Relaxed structures from a DFT study of interstitial F in Si (Fd-3m)

They can include metastable forms and reference structures, such as a clean host or a free molecule. Learned potentials proposed many of the starting structures, and made any amorphous part.

A periodic cell (FSi256, charge +1), relaxed in HSE06:
257
Lattice="-10.8781 10.8781 10.8781 10.8781 -10.8781 10.8781 10.8781 10.8781 -10.8781" pbc="T T T"
Si 9.531 9.525 -9.522
Si 8.155 10.871 -8.145
Si 9.531 6.795 -6.792
Si 5.44 5.441 -5.44
Si 8.155 8.172 -5.446
Si 4.08 4.081 -4.08
Si 14.957 4.077 -4.079
Si 6.803 6.8 -4.081
Si 12.23 6.795 -4.093
Si 6.766 12.251 -4.066
Si 9.414 9.523 -3.976
Si 5.439 2.722 -2.721
Si 10.879 2.719 -2.719
Si 16.317 2.718 -2.717
Si 2.719 5.437 -2.718
Si 8.16 5.439 -2.722
Si 13.596 5.444 -2.721
Si 5.436 8.157 -2.72
Si 10.884 8.172 -2.717
Si 5.417 13.609 -2.708
Si 8.084 10.91 -2.646
Si 9.519 1.36 -1.36
Si 14.958 1.36 -1.358
Si 1.358 4.077 -1.358
Si 6.798 4.08 -1.361
Si 12.236 4.081 -1.362
Si 4.077 6.796 -1.359
Si 9.519 6.8 -1.365
Si 4.069 12.231 -1.357
Si 6.757 9.512 -1.319
Si 10.88 0.002 -0.001
Si 16.318 -0.001 0.002
Si 2.718 2.718 0.004
Si 8.159 2.722 -0.001
Si 13.597 2.721 -0.003
Si 0 5.437 0.002
Si 5.438 5.438 0
Si 10.878 5.441 -0.002
Si 2.717 8.158 0
Si 8.158 8.157 0.002
Si 5.413 10.88 0.025
Si 2.712 13.588 -0.004
Si 4.09 14.936 1.348
Si 1.392 17.603 1.285
Si 9.522 -1.356 1.36
Si 14.956 -1.358 1.359
Si 1.352 1.346 1.356
Si 6.801 1.361 1.359
Si 12.237 1.362 1.358
Si 17.681 1.359 1.361
Si -1.359 4.074 1.361
Si 4.076 4.079 1.362
Si 9.517 4.081 1.357
Si 14.955 4.08 1.356
Si 1.357 6.799 1.359
Si 6.797 6.796 1.361
Si 12.235 6.798 1.36
Si 4.064 9.514 1.374
Si 9.516 9.515 1.364
Si 1.355 12.233 1.36
Si 6.795 12.231 1.369
Si 2.824 -0.006 2.613
Si 0.004 18.932 2.615
Si 10.877 -2.712 2.727
Si 8.162 0.003 2.717
Si 13.595 0 2.717
Si 0.006 2.722 2.733
Si 5.433 2.718 2.72
Si 10.877 2.721 2.716
Si 16.314 2.72 2.718
Si 2.72 5.444 2.718
Si 8.156 5.437 2.719
Si 13.595 5.439 2.718
Si -0.001 8.16 2.717
Si 5.438 8.158 2.72
Si 10.877 8.156 2.721
Si 2.711 10.878 2.727
Si 8.159 10.874 2.724
Si -0.004 13.593 2.717
Si 5.441 13.588 2.725
Si -2.719 16.322 2.72
Si 2.732 16.285 2.706
Si 1.687 -1.688 3.751
Si 9.522 -4.079 4.083
Si 14.956 -4.08 4.081
Si 6.81 -1.364 4.075
Si 12.238 -1.357 4.082
Si 17.662 -1.356 4.082
Si 4.081 1.346 4.085
Si 9.519 1.362 4.078
Si 14.952 1.362 4.076
Si -1.465 1.464 4.084
Si 1.355 4.093 4.082
Si 6.796 4.077 4.079
Si 12.235 4.08 4.076
Si -1.363 6.803 4.076
Si 4.079 6.799 4.081
Si 9.515 6.797 4.079
Si 1.356 9.517 4.081
Si 6.797 9.516 4.081
Si -1.363 12.236 4.078
Si 4.078 12.233 4.083
Si 1.363 14.946 4.075
Si -4.078 14.959 4.079
F 0.683 -0.674 4.756
Si 10.88 -5.44 5.441
Si 2.823 -2.824 5.434
Si 8.162 -2.722 5.442
Si 13.595 -2.722 5.439
Si 5.453 -0.004 5.435
Si 10.876 -0.003 5.436
Si 16.305 0.004 5.443
Si 2.705 2.722 5.432
Si 8.158 2.72 5.437
Si 13.592 2.719 5.434
Si 5.436 5.437 5.438
Si 10.875 5.438 5.436
Si -0.005 5.45 5.443
Si -2.719 8.163 5.434
Si 2.721 8.16 5.439
Si 8.156 8.156 5.439
Si 0.002 10.879 5.436
Si 5.439 10.876 5.441
Si -2.721 13.597 5.437
Si 2.721 13.593 5.442
Si 0.003 16.302 5.435
Si -2.795 2.794 5.471
Si -0.329 0.328 5.766
Si 9.519 -6.799 6.799
Si 6.801 -4.08 6.8
Si 12.237 -4.081 6.801
Si 4.082 -1.353 6.785
Si 9.519 -1.36 6.8
Si 14.952 -1.363 6.8
Si 6.803 1.361 6.8
Si 12.237 1.352 6.79
Si -1.374 4.111 6.812
Si 4.077 4.074 6.797
Si 9.517 4.079 6.797
Si 14.947 4.082 6.792
Si -4.083 6.808 6.792
Si 1.362 6.803 6.8
Si 6.796 6.797 6.798
Si 12.233 6.8 6.794
Si -1.352 9.518 6.79
Si 4.08 9.518 6.801
Si 9.515 9.518 6.797
Si -4.08 12.239 6.797
Si 1.36 12.236 6.8
Si 6.798 12.236 6.799
Si -1.362 14.952 6.799
Si 1.354 1.465 6.903
Si 10.873 2.704 8.143
Si 13.59 5.436 8.148
Si -5.437 8.165 8.149
Si -2.705 10.882 8.143
Si 10.879 -8.158 8.158
Si 8.159 -5.44 8.161
Si 5.433 -2.718 8.157
Si 10.877 -2.722 8.16
Si 2.705 -0.007 8.161
Si 8.158 -0.002 8.159
Si 13.592 -0.004 8.157
Si 5.438 2.717 8.156
Si -0.033 2.795 8.233
Si 2.72 5.442 8.158
Si 8.155 5.438 8.157
Si -2.732 5.46 8.17
Si 0.003 8.163 8.157
Si 5.44 8.158 8.16
Si 10.874 8.156 8.153
Si 2.721 10.878 8.16
Si 8.157 10.876 8.158
Si 6.798 -6.799 9.519
Si 4.076 -4.077 9.518
Si 9.517 -4.081 9.52
Si 1.356 -1.356 9.532
Si 6.796 -1.359 9.516
Si 12.235 -1.362 9.519
Si -1.374 1.373 9.55
Si 4.077 1.359 9.513
Si 9.517 1.358 9.518
Si -4.082 4.081 9.519
Si 6.797 4.079 9.518
Si 12.239 4.054 9.492
Si -6.788 6.787 9.496
Si -1.354 6.808 9.521
Si 4.081 6.8 9.519
Si 9.516 6.799 9.515
Si -4.054 9.516 9.492
Si 1.361 9.521 9.519
Si 6.8 9.519 9.52
Si -6.799 12.239 9.515
Si 1.366 4.121 9.56
Si 10.871 5.398 10.836
Si -8.146 8.145 10.846
Si -5.398 10.884 10.835
Si 8.16 -8.161 10.878
Si 5.438 -5.439 10.876
Si 2.72 -2.721 10.882
Si 8.156 -2.72 10.875
Si -0.005 0.004 10.889
Si 5.436 -0.001 10.876
Si 10.875 -0.003 10.877
Si -2.732 2.731 10.899
Si 2.72 2.72 10.88
Si 8.155 2.718 10.877
Si -5.438 5.437 10.876
Si 5.439 5.439 10.878
Si -0.003 5.465 10.903
Si -2.711 8.165 10.875
Si 2.72 8.16 10.878
Si 8.159 8.16 10.882
Si 6.797 -4.078 12.235
Si 4.079 -1.358 12.238
Si 9.515 -1.36 12.236
Si 1.362 1.362 12.242
Si 6.796 1.36 12.236
Si -1.354 4.082 12.247
Si 4.081 4.08 12.239
Si 9.516 4.077 12.237
Si -4.059 6.787 12.226
Si 6.798 6.801 12.24
Si -6.724 9.486 12.162
Si 1.363 6.814 12.253
Si 8.158 -5.436 13.596
Si 5.438 -2.718 13.596
Si 2.721 0 13.599
Si 8.156 0 13.594
Si 0.003 2.719 13.602
Si 5.44 2.721 13.597
Si -2.711 5.436 13.603
Si 2.72 5.439 13.599
Si -5.408 8.145 13.584
Si 5.433 8.157 13.596
Si -6.725 6.724 14.924
Si 6.756 -6.757 14.95
Si 4.063 -4.064 14.953
Si 1.356 -1.357 14.955
Si 6.797 -1.357 14.954
Si -1.353 1.352 14.957
Si 4.08 1.362 14.957
Si -4.055 4.054 14.954
Si 1.361 4.08 14.959
Si 5.413 -5.414 16.319
Si 2.711 -2.712 16.316
Si 0.002 -0.003 16.318
Si 5.439 0.002 16.314
Si -2.705 2.704 16.321
Si 2.721 2.721 16.317
Si -5.398 5.398 16.323
Si 4.078 -1.356 17.672
Si 1.359 1.362 17.675
Si 2.721 0.003 19.032
Si 1.363 -1.364 20.384
Si -1.362 1.361 20.391
Si 0.003 -0.004 21.741

A periodic cell (FSi256, charge -1), relaxed in HSE06:
257
Lattice="-10.8781 10.8781 10.8781 10.8781 -10.8781 10.8781 10.8781 10.8781 -10.8781" pbc="T T T"
Si 9.534 9.535 -9.502
Si 5.439 5.44 -5.439
Si 10.879 5.436 -5.432
Si 8.163 8.163 -5.444
Si 5.435 10.879 -5.432
Si 4.08 4.08 -4.079
Si 9.519 4.077 -4.076
Si 14.958 4.08 -4.078
Si 6.803 6.803 -4.084
Si 12.246 6.8 -4.081
Si 4.076 9.52 -4.076
Si 9.517 9.517 -4.063
Si 6.8 12.246 -4.081
Si 4.079 14.959 -4.078
Si 10.878 2.717 -2.717
Si 16.317 2.72 -2.719
Si 8.158 5.44 -2.72
Si 13.595 5.438 -2.718
Si 5.439 8.158 -2.72
Si 10.879 8.151 -2.716
Si 2.717 10.878 -2.717
Si 8.151 10.879 -2.716
Si 5.437 13.596 -2.718
Si 2.719 16.318 -2.719
Si 4.077 1.368 -1.358
Si 9.518 1.359 -1.359
Si 1.368 4.078 -1.358
Si 6.798 4.08 -1.361
Si 12.239 4.077 -1.358
Si 4.08 6.798 -1.361
Si 9.519 6.795 -1.357
Si 1.358 9.518 -1.358
Si 6.795 9.52 -1.357
Si 4.077 12.239 -1.358
Si 10.878 0 0.002
Si 2.708 2.709 0.01
Si 8.157 2.72 0
Si 13.598 2.719 0.001
Si 5.44 5.44 0.002
Si 10.877 5.436 0.002
Si 2.719 8.158 0
Si 8.159 8.16 -0.001
Si 0 10.878 0.002
Si 5.436 10.878 0.002
Si 2.718 13.598 0.001
Si 9.517 -1.359 1.361
Si 14.958 -1.361 1.359
Si 1.342 1.343 1.377
Si 6.797 1.361 1.359
Si 12.238 1.359 1.361
Si 17.66 1.361 1.359
Si 4.077 4.078 1.351
Si 9.518 4.078 1.361
Si 14.954 4.083 1.361
Si 1.36 6.797 1.359
Si 6.8 6.801 1.358
Si 12.236 6.8 1.36
Si -1.359 9.517 1.361
Si 4.077 9.518 1.361
Si 9.519 9.519 1.359
Si 1.358 12.239 1.361
Si 6.8 12.237 1.36
Si 4.082 14.955 1.361
Si 1.36 17.66 1.359
Si 10.878 -2.718 2.719
F 0.002 -0.001 2.719
Si 2.755 0 2.719
Si 8.156 0 2.719
Si 13.599 0 2.719
Si 19.001 0 2.72
Si 5.442 2.727 2.718
Si 10.878 2.718 2.719
Si 16.313 2.727 2.72
Si -0.001 2.755 2.72
Si 2.727 5.442 2.718
Si 8.16 5.442 2.719
Si 13.595 5.442 2.719
Si 0 8.156 2.719
Si 5.441 8.161 2.72
Si 10.878 8.16 2.719
Si -2.718 10.878 2.719
Si 2.717 10.878 2.719
Si 8.16 10.878 2.719
Si 0 13.6 2.719
Si 5.441 13.595 2.719
Si 2.727 16.314 2.72
Si -0.001 19.001 2.719
Si 4.077 -4.078 4.087
Si 9.518 -4.078 4.078
Si 6.797 -1.361 4.08
Si 12.238 -1.359 4.078
Si 17.66 -1.361 4.08
Si 1.342 -1.343 4.062
Si -1.344 1.344 4.063
Si 4.096 1.361 4.08
Si 9.517 1.359 4.078
Si 14.958 1.361 4.08
Si -4.078 4.078 4.087
Si 1.36 4.096 4.08
Si 6.801 4.083 4.078
Si 12.237 4.078 4.078
Si -1.361 6.797 4.08
Si 4.082 6.802 4.078
Si 9.519 6.8 4.079
Si -4.078 9.518 4.078
Si 1.358 9.517 4.078
Si 6.8 9.519 4.079
Si -1.359 12.239 4.078
Si 4.077 12.238 4.078
Si 1.36 14.959 4.08
Si -1.361 17.66 4.08
Si 10.878 -5.436 5.437
Si 2.708 -2.709 5.429
Si 8.157 -2.72 5.439
Si 13.598 -2.719 5.438
Si 5.442 -0.001 5.447
Si 10.878 0 5.437
Si -2.71 2.71 5.429
Si 2.714 2.715 5.434
Si 8.157 2.719 5.438
Si 13.598 2.72 5.439
Si -0.001 5.442 5.446
Si 5.438 5.438 5.439
Si 10.878 5.436 5.437
Si -2.72 8.158 5.439
Si 2.718 8.158 5.438
Si 8.158 8.158 5.439
Si -5.437 10.878 5.437
Si 0 10.878 5.437
Si 5.436 10.878 5.437
Si -2.719 13.598 5.438
Si 2.719 13.598 5.439
Si -0.001 0 5.474
Si 9.519 -6.795 6.796
Si 6.798 -4.08 6.8
Si 12.239 -4.077 6.797
Si 4.077 -1.368 6.797
Si 9.518 -1.359 6.797
Si 1.36 1.361 6.815
Si 6.801 1.358 6.802
Si 12.237 1.359 6.797
Si -1.368 4.078 6.797
Si 4.074 4.075 6.794
Si 9.517 4.077 6.797
Si -4.081 6.798 6.8
Si 1.358 6.802 6.802
Si 6.797 6.798 6.799
Si 12.236 6.795 6.796
Si -6.796 9.52 6.796
Si -1.359 9.518 6.797
Si 4.077 9.517 6.797
Si 9.517 9.517 6.8
Si -4.078 12.239 6.797
Si 1.358 12.238 6.797
Si 6.795 12.236 6.796
Si 10.879 -8.151 8.155
Si 8.158 -5.44 8.159
Si 13.595 -5.438 8.157
Si 5.44 -2.717 8.16
Si 10.878 -2.717 8.156
Si 2.727 -0.001 8.162
Si 8.16 0 8.161
Si -0.001 2.727 8.162
Si 5.438 2.72 8.158
Si 10.878 2.717 8.156
Si -2.718 5.44 8.16
Si 2.72 5.438 8.158
Si 8.16 5.438 8.157
Si -5.44 8.158 8.159
Si 0 8.161 8.161
Si 5.437 8.161 8.157
Si 10.877 8.151 8.155
Si -8.152 10.879 8.155
Si -2.718 10.878 8.156
Si 2.717 10.878 8.156
Si 8.151 10.877 8.155
Si -5.438 13.595 8.157
Si 6.803 -6.803 9.523
Si 4.08 -4.08 9.518
Si 9.519 -4.077 9.515
Si 1.36 -1.361 9.517
Si 6.8 -1.361 9.52
Si -1.361 1.361 9.517
Si 4.082 1.358 9.521
Si 9.519 1.36 9.52
Si -4.081 4.081 9.518
Si 1.358 4.083 9.521
Si 6.797 4.08 9.517
Si 12.236 4.077 9.515
Si -6.804 6.803 9.523
Si -1.361 6.801 9.52
Si 4.079 6.798 9.517
Si 9.51 6.8 9.52
Si -4.077 9.52 9.515
Si 1.359 9.519 9.52
Si 6.8 9.51 9.52
Si 4.076 12.236 9.515
Si 8.163 -8.164 10.883
Si 5.439 -5.44 10.878
Si 10.879 -5.436 10.87
Si 2.719 -2.72 10.877
Si 8.159 -2.72 10.879
Si 0 0 10.876
Si 5.441 0 10.88
Si -2.72 2.72 10.877
Si 2.718 2.719 10.877
Si 8.158 2.72 10.878
Si -5.44 5.44 10.878
Si 0 5.442 10.88
Si 5.437 5.438 10.88
Si 10.877 5.436 10.87
Si -8.164 8.164 10.883
Si -2.721 8.16 10.879
Si 2.72 8.158 10.878
Si 8.168 8.169 10.888
Si -5.436 10.879 10.87
Si 5.435 10.877 10.871
Si 9.517 -6.782 12.237
Si 6.795 -4.077 12.239
Si 4.077 -1.359 12.238
Si 1.358 1.359 12.237
Si 6.8 1.36 12.239
Si -1.359 4.078 12.238
Si 4.077 4.077 12.237
Si 9.517 4.081 12.237
Si -4.077 6.795 12.239
Si 1.359 6.8 12.239
Si 6.8 6.8 12.23
Si -6.782 9.517 12.237
Si 8.151 -5.436 13.598
Si 5.436 -2.717 13.597
Si 2.717 0 13.597
Si 0 2.718 13.597
Si 5.436 2.717 13.598
Si -2.718 5.436 13.597
Si 2.717 5.436 13.598
Si 8.151 5.436 13.596
Si -5.436 8.151 13.599
Si 5.435 8.151 13.597
Si 4.077 -4.077 14.958
Si 1.358 -1.359 14.958
Si -1.359 1.359 14.958
Si 4.077 1.359 14.957
Si -4.078 4.077 14.958
Si 1.358 4.078 14.957
Si 6.795 4.077 14.956
Si 4.076 6.795 14.956
Si 5.437 -5.438 16.315
Si 2.718 -2.718 16.318
Si 0 0 16.319
Si -2.719 2.719 16.318
Si 2.719 2.72 16.318
Si -5.438 5.438 16.315
Si 1.36 1.361 17.678
Si 1.36 -1.361 20.379
Si -1.361 1.361 20.379
Si -0.001 0 21.72

A periodic cell (FSi256, charge +1), relaxed in DD-r2SCAN (8.5% exact exchange):
257
Lattice="-10.8755 10.8755 10.8755 10.8755 -10.8755 10.8755 10.8755 10.8755 -10.8755" pbc="T T T"
Si 9.53 9.523 -9.518
Si 8.154 10.869 -8.142
Si 9.53 6.795 -6.79
Si 5.439 5.44 -5.438
Si 8.154 8.171 -5.444
Si 4.08 4.081 -4.078
Si 14.954 4.076 -4.077
Si 6.802 6.799 -4.079
Si 12.228 6.795 -4.092
Si 6.765 12.249 -4.064
Si 9.413 9.522 -3.976
Si 5.438 2.722 -2.72
Si 10.877 2.718 -2.718
Si 16.314 2.717 -2.716
Si 2.718 5.435 -2.717
Si 8.158 5.438 -2.721
Si 13.593 5.443 -2.72
Si 5.435 8.155 -2.718
Si 10.882 8.171 -2.716
Si 5.416 13.606 -2.707
Si 8.083 10.908 -2.645
Si 4.078 1.361 -1.362
Si 9.517 1.36 -1.359
Si 14.955 1.36 -1.357
Si 1.358 4.076 -1.357
Si 6.797 4.08 -1.36
Si 12.234 4.081 -1.362
Si 4.076 6.794 -1.358
Si 9.517 6.799 -1.364
Si 1.356 9.514 -1.358
Si 4.068 12.229 -1.356
Si 6.756 9.51 -1.319
Si 10.877 0.002 -0.001
Si 16.315 -0.001 0.003
Si 2.717 2.717 0.005
Si 8.157 2.722 -0.001
Si 13.594 2.721 -0.002
Si 0 5.436 0.003
Si 5.437 5.436 0.001
Si 10.876 5.44 -0.002
Si 2.717 8.156 0
Si 8.156 8.155 0.003
Si 5.412 10.878 0.025
Si 2.712 13.585 -0.003
Si 4.089 14.932 1.348
Si 1.391 17.599 1.286
Si 9.52 -1.355 1.361
Si 14.953 -1.358 1.359
Si 1.352 1.345 1.358
Si 6.799 1.361 1.359
Si 12.235 1.362 1.358
Si 17.677 1.358 1.361
Si -1.359 4.073 1.361
Si 4.075 4.078 1.362
Si 9.515 4.081 1.358
Si 14.952 4.079 1.357
Si 1.357 6.798 1.359
Si 6.796 6.794 1.361
Si 12.233 6.797 1.36
Si 4.063 9.512 1.374
Si 9.513 9.513 1.364
Si 1.355 12.23 1.361
Si 6.793 12.229 1.369
Si -1.361 14.951 1.359
Si 2.821 -0.007 2.616
Si 0.006 18.93 2.617
Si 10.875 -2.711 2.727
Si 16.308 -2.72 2.718
Si 8.16 0.003 2.717
Si 13.592 0.001 2.717
Si 0.006 2.721 2.734
Si 5.432 2.717 2.72
Si 10.875 2.721 2.716
Si 16.31 2.719 2.718
Si -2.72 5.44 2.718
Si 2.719 5.442 2.718
Si 8.154 5.435 2.719
Si 13.592 5.438 2.718
Si -0.001 8.158 2.717
Si 5.437 8.156 2.721
Si 10.874 8.155 2.721
Si 2.711 10.875 2.727
Si 8.157 10.871 2.724
Si -0.004 13.59 2.717
Si 5.44 13.585 2.725
Si -2.718 16.318 2.72
Si 2.732 16.281 2.705
Si 1.684 -1.684 3.753
Si 9.52 -4.077 4.083
Si 14.953 -4.079 4.08
Si 6.808 -1.364 4.074
Si 12.236 -1.357 4.081
Si 17.658 -1.356 4.082
Si 4.08 1.345 4.085
Si 9.517 1.361 4.078
Si 14.949 1.361 4.075
Si -1.463 1.462 4.085
Si 1.355 4.092 4.082
Si 6.794 4.076 4.079
Si 12.232 4.079 4.076
Si -1.362 6.802 4.075
Si 4.078 6.798 4.08
Si 9.513 6.795 4.078
Si 1.356 9.515 4.081
Si 6.796 9.514 4.081
Si -1.362 12.233 4.078
Si 4.077 12.23 4.083
Si 1.363 14.943 4.074
Si -4.076 14.956 4.079
F 0.681 -0.676 4.757
Si 10.877 -5.439 5.44
Si 2.821 -2.821 5.432
Si 8.16 -2.721 5.441
Si 13.592 -2.721 5.439
Si 5.451 -0.004 5.434
Si 10.874 -0.003 5.435
Si 16.301 0.004 5.442
Si 2.704 2.721 5.431
Si 8.156 2.72 5.436
Si 13.589 2.718 5.434
Si -0.005 5.449 5.442
Si 5.435 5.436 5.437
Si 10.873 5.437 5.436
Si -2.719 8.161 5.434
Si 2.72 8.158 5.439
Si 8.154 8.154 5.438
Si -5.438 10.878 5.436
Si 0.002 10.877 5.435
Si 5.438 10.873 5.44
Si -2.72 13.594 5.436
Si 2.72 13.59 5.441
Si 0.003 16.299 5.434
Si -2.793 2.793 5.47
Si -0.326 0.325 5.763
Si 9.517 -6.797 6.798
Si 6.799 -4.079 6.799
Si 12.235 -4.08 6.8
Si 4.08 -1.353 6.783
Si 9.517 -1.36 6.799
Si 14.949 -1.363 6.799
Si 6.801 1.36 6.798
Si 12.234 1.352 6.79
Si -1.374 4.11 6.811
Si 4.076 4.073 6.796
Si 9.515 4.078 6.796
Si 14.944 4.081 6.791
Si -4.082 6.807 6.791
Si 1.362 6.802 6.799
Si 6.794 6.795 6.798
Si 12.23 6.798 6.793
Si -1.352 9.516 6.79
Si 4.079 9.516 6.8
Si 9.513 9.515 6.796
Si -4.079 12.236 6.796
Si 1.359 12.233 6.799
Si 6.797 12.233 6.798
Si -1.361 14.949 6.798
Si 1.352 1.462 6.9
Si 10.871 2.704 8.142
Si 13.587 5.435 8.147
Si -5.435 8.163 8.147
Si -2.705 10.879 8.142
Si 10.877 -8.156 8.156
Si 8.157 -5.439 8.16
Si 5.432 -2.718 8.155
Si 10.875 -2.722 8.159
Si 2.704 -0.007 8.159
Si 8.156 -0.002 8.157
Si 13.589 -0.004 8.156
Si 5.437 2.716 8.154
Si -0.033 2.793 8.231
Si 2.719 5.44 8.157
Si 8.153 5.437 8.156
Si -2.731 5.459 8.168
Si 0.004 8.161 8.156
Si 5.439 8.157 8.159
Si 10.872 8.155 8.152
Si 2.721 10.876 8.159
Si 8.155 10.874 8.156
Si 6.797 -6.798 9.518
Si 4.075 -4.076 9.516
Si 9.515 -4.08 9.519
Si 1.355 -1.356 9.53
Si 6.794 -1.359 9.514
Si -1.374 1.373 9.548
Si 4.076 1.358 9.511
Si 9.515 1.358 9.516
Si -4.081 4.08 9.518
Si 6.795 4.078 9.516
Si 12.237 4.053 9.491
Si -6.786 6.786 9.495
Si -1.354 6.807 9.519
Si 4.081 6.799 9.517
Si 9.514 6.797 9.514
Si -4.054 9.514 9.491
Si 1.361 9.519 9.517
Si 6.799 9.517 9.519
Si 1.365 4.119 9.557
Si 10.869 5.397 10.835
Si -8.144 8.143 10.844
Si -5.397 10.882 10.835
Si 8.158 -8.159 10.876
Si 5.437 -5.437 10.874
Si 2.719 -2.72 10.88
Si 8.154 -2.719 10.873
Si -0.005 0.004 10.887
Si 5.435 -0.001 10.874
Si 10.873 -0.002 10.875
Si -2.731 2.73 10.897
Si 2.719 2.719 10.878
Si 8.153 2.717 10.875
Si -5.437 5.436 10.874
Si 5.438 5.438 10.876
Si -0.003 5.463 10.901
Si -2.71 8.163 10.873
Si 2.719 8.158 10.876
Si 8.158 8.158 10.881
Si 6.796 -4.077 12.232
Si 4.078 -1.358 12.236
Si 9.513 -1.36 12.233
Si 1.362 1.361 12.24
Si 6.794 1.36 12.233
Si -1.354 4.081 12.245
Si 4.081 4.079 12.237
Si -4.057 6.786 12.224
Si 1.363 6.812 12.25
Si 6.797 6.8 12.238
Si -6.723 9.484 12.161
Si 5.437 -2.717 13.594
Si 2.72 0.001 13.596
Si 8.154 0 13.592
Si 0.004 2.718 13.599
Si 5.439 2.721 13.594
Si -2.71 5.435 13.601
Si 2.719 5.438 13.596
Si -5.406 8.143 13.581
Si 6.756 -6.756 14.948
Si -6.724 6.724 14.922
Si 4.063 -4.064 14.95
Si 1.356 -1.357 14.953
Si 6.796 -1.357 14.952
Si -1.352 1.352 14.954
Si 4.079 1.362 14.954
Si -4.054 4.053 14.952
Si 1.361 4.079 14.956
Si 5.412 -5.413 16.316
Si 2.71 -2.711 16.313
Si 0.002 -0.003 16.315
Si -2.705 2.704 16.317
Si 2.721 2.721 16.314
Si -5.398 5.397 16.32
Si 4.077 -1.355 17.668
Si 1.359 1.361 17.671
Si 2.72 0.003 19.028
Si 1.363 -1.364 20.38
Si -1.361 1.36 20.387
Si 0.003 -0.004 21.737
